Relaxed point defects in Sm2C3N6 (R-3c)

Each is one defect in a periodic cell, named by the atoms that it adds and removes. Nearby atoms may have rearranged, and its site needn't be the most stable one. Unless it was free, the lattice is the bulk crystal's, which may come from another functional.

Sm in place of one N atom (C18N35Sm13, charge -1, atomic moments summing to 0.6 μB), loosely relaxed in r2SCAN+rVV10:
66
Lattice="-3.3138 -1.9132 -10.0126 -9.9413 -5.7396 0 -9.9413 5.7396 0" pbc="T T T"
Sm -13.392 -3.794 -9.97
Sm -6.595 -3.783 -9.855
N -15.712 -3.815 -8.983
N -18.821 -1.849 -8.855
N -5.974 -1.757 -8.822
N -8.654 0.322 -8.778
N -11.934 -5.333 -8.681
N -8.639 -4.233 -8.693
N -15.262 0.286 -8.588
N -11.891 1.343 -8.588
N -12.774 -1.952 -8.535
C -15.872 -3.781 -7.751
C -18.559 -1.639 -7.653
C -5.559 -1.557 -7.688
C -8.606 -0.093 -7.625
C -11.85 -5.799 -7.548
C -8.983 -4.06 -7.52
C -12.416 -1.782 -7.365
C -15.166 -0.07 -7.4
C -12.216 1.526 -7.409
N -16.027 -3.76 -6.534
N -18.321 -1.409 -6.471
N -5.16 -1.329 -6.544
N -8.537 -0.509 -6.47
N -11.74 -6.272 -6.422
N -9.34 -3.914 -6.361
N -12.069 -1.599 -6.205
N -15.058 -0.417 -6.232
N -12.557 1.703 -6.242
Sm -13.224 3.757 -5.209
Sm -6.602 0.005 -5.079
Sm -9.959 -1.87 -5.04
Sm -16.356 -1.892 -4.907
Sm -19.818 -0.055 -4.943
Sm -13.13 -0.107 -4.433
N -4.606 -0.441 -3.817
N -10.443 -3.866 -3.655
N -7.826 -1.564 -3.73
N -7.201 1.886 -3.696
N -14.056 2.093 -3.667
N -11.338 4.202 -3.661
N -17.869 -0.52 -3.613
N -10.969 -0.486 -3.566
N -14.622 -1.338 -2.911
C -7.931 -1.899 -2.558
C -4.324 -0.312 -2.629
C -7.625 2.078 -2.559
C -10.868 -3.665 -2.517
C -17.571 -0.228 -2.458
C -14.271 2.106 -2.472
C -11.342 3.77 -2.509
C -11.515 -0.138 -2.433
C -14.599 -2.147 -1.857
N -11.281 -3.446 -1.383
N -8.054 -2.252 -1.38
N -4.018 -0.216 -1.444
N -8.041 2.306 -1.426
N -11.372 3.34 -1.356
N -17.261 0.028 -1.301
N -10.977 -0.075 -1.186
N -14.465 2.101 -1.241
Sm -13.388 -0.182 -0.788
Sm -13.51 -3.754 -0.422
Sm -6.698 -3.739 -0.084
Sm -9.979 1.793 -0.06
Sm -6.666 3.765 -0.004

C in place of one N atom (C19N35Sm12, charge -1), loosely relaxed in r2SCAN+rVV10:
66
Lattice="-3.3138 -1.9132 -10.0126 -9.9413 -5.7396 0 -9.9413 5.7396 0" pbc="T T T"
Sm -13.259 -3.82 -9.876
Sm -6.634 -3.821 -9.895
Sm -9.887 1.91 -9.937
N -8.613 -4.322 -8.651
N -19.32 -1.854 -8.657
N -15.148 0.445 -8.691
N -11.819 -5.28 -8.649
N -15.208 -4.34 -8.63
N -12.694 -1.853 -8.649
N -6.111 -1.896 -8.621
N -8.531 0.416 -8.617
N -11.913 1.375 -8.648
C -11.845 -5.732 -7.51
C -15.594 -4.1 -7.492
C -8.99 -4.086 -7.508
C -12.295 -1.657 -7.505
C -5.702 -1.677 -7.491
C -18.926 -1.636 -7.517
C -15.163 0.004 -7.546
C -8.538 -0.023 -7.478
C -12.298 1.632 -7.513
N -11.839 -6.183 -6.37
N -15.995 -3.888 -6.353
N -9.385 -3.88 -6.365
N -18.549 -1.388 -6.377
N -11.914 -1.435 -6.363
N -5.305 -1.422 -6.355
N -15.145 -0.437 -6.406
N -12.696 1.862 -6.374
N -8.513 -0.466 -6.33
Sm -16.544 -1.894 -5.11
Sm -9.939 -1.914 -5.118
Sm -13.255 3.814 -5.15
Sm -19.888 -0.012 -4.887
Sm -13.281 -0.025 -4.872
Sm -6.625 0.012 -4.878
N -14.705 -1.419 -3.741
N -7.248 1.962 -3.675
N -11.374 4.265 -3.655
N -10.476 -3.78 -3.638
N -8.047 -1.473 -3.626
N -17.934 -0.514 -3.633
N -11.256 -0.487 -3.642
N -4.633 -0.501 -3.647
N -13.813 1.978 -3.647
C -14.655 -1.861 -2.56
C -10.844 -3.594 -2.481
C -8.026 -1.902 -2.478
C -17.588 -0.253 -2.485
C -10.881 -0.261 -2.497
C -4.243 -0.266 -2.507
C -14.215 2.18 -2.507
C -7.616 2.18 -2.526
C -11.353 3.824 -2.511
C -14.632 -2.312 -1.365
N -10.486 -0.06 -1.354
N -3.834 -0.07 -1.37
N -14.6 2.417 -1.367
N -7.983 2.423 -1.382
N -11.366 3.382 -1.367
N -11.192 -3.385 -1.327
N -8.037 -2.331 -1.329
N -17.238 -0.02 -1.336
Sm -13.262 -3.795 -0.139
Sm -16.57 1.909 -0.12
Sm -9.927 1.914 -0.121
